Relaxed point defects in SrP (P-62m)

Each is one defect in a periodic cell, named by the atoms that it adds and removes. Nearby atoms may have rearranged, and its site needn't be the most stable one. Unless it was free, the lattice is the bulk crystal's, which may come from another functional.

One Sr vacancy (P36Sr35, net moment 1.4 μB), relaxed in r2SCAN:
71
Lattice="0 0 12.1018 12.1157 6.995 0 -12.1157 6.995 0" pbc="T T T"
Sr -1.188 2.09 0
Sr -5.215 4.875 0
Sr 2.79 4.885 0
Sr -1.559 6.995 0
Sr 6.497 6.995 0
Sr -5.215 9.116 0
Sr 2.79 9.105 0
Sr -1.188 11.901 0
P -4.033 2.328 1.148
P 4.09 2.372 1.101
P 8.082 4.667 1.148
P 4.09 11.618 1.101
P -0.001 4.657 1.153
P -0.001 9.333 1.153
P -4.022 6.995 1.903
P 4.04 6.995 1.911
P 12.04 6.995 1.95
Sr 1.463 2.446 2.947
Sr 1.463 11.544 2.947
Sr -2.577 4.466 3.028
Sr 5.491 4.476 3.033
Sr -6.974 6.995 2.959
Sr 1.128 6.995 3.039
Sr 9.173 6.995 3.038
Sr -2.577 9.524 3.028
Sr 5.491 9.514 3.033
P -4.048 6.995 4.145
P 4.035 6.995 4.16
P 12.081 6.995 4.181
P -4.054 2.343 4.9
P -8.09 4.68 4.893
P 0.001 4.658 4.893
P -8.09 9.31 4.893
P 0.001 9.332 4.893
P -4.054 11.647 4.9
Sr -1.229 2.136 6.051
Sr 2.795 4.837 6.051
Sr -5.288 4.88 6.051
Sr -9.687 6.995 6.051
Sr -1.578 6.995 6.051
Sr 6.494 6.995 6.051
Sr -5.288 9.11 6.051
Sr 2.795 9.153 6.051
Sr -1.229 11.854 6.051
P -4.054 2.343 7.202
P -8.09 4.68 7.209
P 0.001 4.658 7.208
P -8.09 9.31 7.209
P 0.001 9.332 7.208
P -4.054 11.647 7.202
P 4.035 6.995 7.942
P 12.081 6.995 7.921
P -4.048 6.995 7.956
Sr -2.577 4.466 9.073
Sr 5.491 4.476 9.069
Sr -6.974 6.995 9.143
Sr 1.128 6.995 9.063
Sr 9.173 6.995 9.063
Sr -2.577 9.524 9.073
Sr 5.491 9.514 9.069
Sr 1.463 2.446 9.155
Sr 1.463 11.544 9.155
P -4.022 6.995 10.199
P 4.04 6.995 10.191
P 12.04 6.995 10.152
P -0.001 4.657 10.948
P -0.001 9.333 10.948
P -4.033 2.328 10.953
P 4.09 2.372 11.001
P 8.082 4.667 10.953
P 4.09 11.618 11.001
